AgZn2InO4 (I-42m)

AgZn2InO4 was built from AgZn2InS4 (I-42m; itself a constructed crystal) by replacing S by O.

Method
Structure relaxed by r2SCAN in our DFT code. Relaxed separately: the hybrid HSE06 (our DFT code), PBEsol (our DFT code) and the machine-learned potential SevenNet-0.

Computing times, on virtual CPUs of a shared AMD EPYC server
Method | k-points | One run
r2SCAN (our DFT code) | 7×7×7 | 58 s on 1 CPU
PBEsol (our DFT code) | 7×7×7 | 31 s on 1 CPU
r2SCAN+rVV10 (our DFT code) | 7×7×7 | 35 s on 2 CPUs
TM (VASP) | 7×7×7 | not given
HSE06 (our DFT code) | 3×3×3 | 30 s on 1 CPU
HISS (our DFT code) | 3×3×3 | 30 s on 1 CPU
SevenNet-0 | n/a | under 1 s on 1 CPU
One run is the wall time to compute the 8-atom cell from scratch, at fixed geometry with those k-points, plus any analysis of its bands, orbitals and charges, which differs between methods. Semilocal runs correct the energies, forces and stresses of HSE06 (our DFT code) and HISS (our DFT code) for a coarse k-mesh, and a single run's time leaves them out.

The HSE06 k-mesh is coarse, which can put its gap about 0.1 eV off.

Structure
data_AgZn2InO4
_symmetry_space_group_name_H-M 'I-42m'
_symmetry_Int_Tables_number 121
_cell_length_a 4.758
_cell_length_b 4.758
_cell_length_c 9.728
_cell_angle_alpha 90
_cell_angle_beta 90
_cell_angle_gamma 90
loop_
_atom_site_label
_atom_site_fract_x
_atom_site_fract_y
_atom_site_fract_z
O1 0.2737 0.2737 0.1437
Zn1 0 0.5 0.25
Ag1 0 0 0
In1 0 0 0.5

Zn has 4 O at 1.98 Å; In has 4 O at 2.07 Å; Ag has 4 O at 2.31 Å.

Properties
Property | r2SCAN | HSE06 | PBEsol | SevenNet-0
Band gap (eV) | 0.08 | 1.20 | 0.00 | n/a
Formation energy (eV/atom) | −1.282 | −1.165 | −1.122 | −1.147
Volume per atom (Å³) | 13.76 | 13.90 | 13.65 | 14.45
Bulk modulus (GPa) | n/a | n/a | 122 | 107
Harmonic-mean electron mass (m_e) | n/a | 0.199 | n/a | n/a
Harmonic-mean hole mass (m_e) | n/a | 0.70 | n/a | n/a
Shear modulus (GPa) | n/a | n/a | 7 | 22
Highest TO phonon at Γ (cm⁻¹) | 576 | n/a | 553 | 529

The r2SCAN gap is so narrow that the bands may be crossed or inverted. The hybrid HISS in our DFT code disagrees on the band gap, giving 2.05 eV.

Stability
At 0 K, r2SCAN finds no imaginary vibration at the zone centre.